Relaxed surfaces of CaAu10Al2 (Fmmm)

Miller indices refer to the conventional cell with roughly a = 5.6 Å, b = 12.6 Å, c = 14.1 Å. A slab's termination, or an adsorbate's site, needn't be the most stable one. Unless it was free, the lattice is the bulk crystal's, which may come from another functional.

A (010) slab (4 Al, 20 Au and 2 Ca atoms), relaxed in r2SCAN with the first 10 atoms held:
26
Lattice="5.5812 0 0 2.7906 7.0972 0 0 0 26.1669" pbc="T T F"
Au 5.581 1.795 12.007
Au 2.791 5.302 12.007
Au 2.791 2.334 12.492
Au 5.581 4.763 12.492
Au 1.395 0 13.675
Au 4.186 0 13.675
Au 5.581 2.334 14.859
Au 2.791 4.763 14.859
Au 2.791 1.795 15.344
Au 5.581 5.302 15.344
Au 1.411 0 7.874
Au 4.17 0 7.874
Au 2.791 2.291 8.682
Au 5.581 4.806 8.682
Au 5.581 2.032 9.055
Au 2.791 5.065 9.055
Ca 2.791 0 10.643
Al 1.395 3.549 10.637
Al 4.186 3.549 10.637
Ca 0 0 16.835
Al 1.395 3.549 16.755
Al 4.186 3.549 16.755
Au 2.791 1.404 18.132
Au 5.581 5.693 18.132
Au 5.581 2.425 18.546
Au 2.791 4.672 18.546

A (011) slab (6 Al, 30 Au and 3 Ca atoms), relaxed in r2SCAN with the first 13 atoms held:
39
Lattice="5.5812 0 0 0 9.4011 0 0 0 27.4028" pbc="T T F"
Au 2.791 4.56 12.164
Au 2.791 8.973 12.719
Au 1.395 2.022 12.802
Au 4.186 2.022 12.802
Al 1.395 6.722 12.802
Al 4.186 6.722 12.802
Au 0 4.471 12.884
Au 0 8.884 13.439
Au 0 6.326 15.019
Au 2.791 7.051 15.031
Ca 2.791 4.043 15.129
Au 2.791 1.036 15.226
Au 0 1.761 15.238
Au 0 0.809 7.582
Au 2.791 0.754 7.852
Au 0 5.107 8.105
Al 1.389 2.921 8.201
Al 4.192 2.921 8.201
Au 2.791 5.099 8.167
Au 1.381 7.713 8.163
Au 4.2 7.713 8.163
Au 2.791 2.382 10.354
Au 0 3.053 10.423
Ca 0 0.066 10.457
Au 2.791 6.98 10.534
Au 0 6.493 10.581
Au 0 8.604 16.82
Au 0 3.591 17.386
Au 1.404 6.038 17.448
Au 4.177 6.038 17.448
Al 1.403 1.367 17.451
Al 4.179 1.367 17.451
Au 2.791 8.512 17.494
Au 2.791 3.503 18.104
Au 2.791 1.027 19.675
Au 0 1.545 19.696
Ca 0 8.056 19.704
Au 0 5.215 19.876
Au 2.791 5.695 19.916

A (001) slab (4 Al, 20 Au and 2 Ca atoms), relaxed in r2SCAN with the first 11 atoms held:
26
Lattice="5.5812 0 0 2.7906 6.1653 0 0 0 27.4195" pbc="T T F"
Al 1.395 0 11.059
Al 4.186 0 11.059
Au 2.791 1.899 12.273
Au 5.581 4.266 12.273
Au 5.581 1.414 12.812
Au 2.791 4.751 12.812
Ca 2.791 0 14.607
Au 1.395 3.083 14.607
Au 4.186 3.083 14.607
Au 5.581 1.414 16.402
Au 2.791 4.751 16.402
Au 1.395 3.083 7.497
Au 4.186 3.083 7.497
Ca 0 0 7.748
Au 2.791 1.387 9.255
Au 5.581 4.779 9.255
Au 5.581 1.976 9.927
Au 2.791 4.19 9.927
Au 2.791 1.874 16.863
Au 5.581 4.291 16.863
Al 1.414 0 18.213
Al 4.168 0 18.213
Au 5.581 1.658 19.639
Au 2.791 4.507 19.639
Au 2.791 1.741 19.682
Au 5.581 4.424 19.682

A (021) slab (8 Al, 40 Au and 4 Ca atoms), relaxed in r2SCAN with the first 20 atoms held:
52
Lattice="5.5812 0 0 2.7906 15.4755 0 0 0 26.3299" pbc="T T F"
Au 2.791 6.756 11.169
Au 2.791 14.091 11.595
Au 1.395 1.228 11.751
Au 4.186 1.228 11.751
Ca 5.581 8.966 11.751
Au 2.791 3.841 11.907
Au 2.791 11.175 12.333
Au 5.581 3.539 12.567
Au 5.581 11.863 12.563
Al 1.395 5.711 13.165
Al 4.186 5.711 13.165
Au 2.791 7.883 13.763
Au 5.581 15.034 13.767
Au 5.581 0.247 13.997
Au 5.581 7.581 14.423
Ca 2.791 2.456 14.579
Au 4.186 10.194 14.579
Au 6.976 10.194 14.579
Au 2.791 12.807 14.734
Au 5.581 4.666 15.161
Au 2.801 12.581 8.208
Au 5.6 13.408 8.387
Au 5.423 5.132 8.527
Au 3.043 0.794 8.926
Au 2.662 5.071 8.864
Au 4.167 7.671 8.883
Au 6.907 7.667 8.91
Ca 2.991 15.386 8.899
Au 5.57 10.235 9.116
Au 1.05 2.825 9.449
Al 4.075 3.022 9.503
Au 2.779 9.948 9.681
Al 4.2 12.137 10.324
Al 6.968 12.127 10.325
Au 5.593 6.127 11.062
Au 5.581 14.284 11.099
Au 5.581 12.614 15.231
Au 2.802 5.295 15.268
Al 4.2 14.761 16.006
Al 6.968 14.771 16.005
Au 5.57 1.474 16.649
Al 6.866 8.401 16.827
Au 3.841 8.597 16.881
Au 2.779 1.187 17.214
Au 1.377 3.751 17.446
Au 4.116 3.755 17.42
Au 5.833 10.628 17.404
Ca 2.991 11.511 17.431
Au 5.452 6.351 17.466
Au 2.633 6.29 17.802
Au 5.6 13.49 17.942
Au 2.801 14.317 18.122
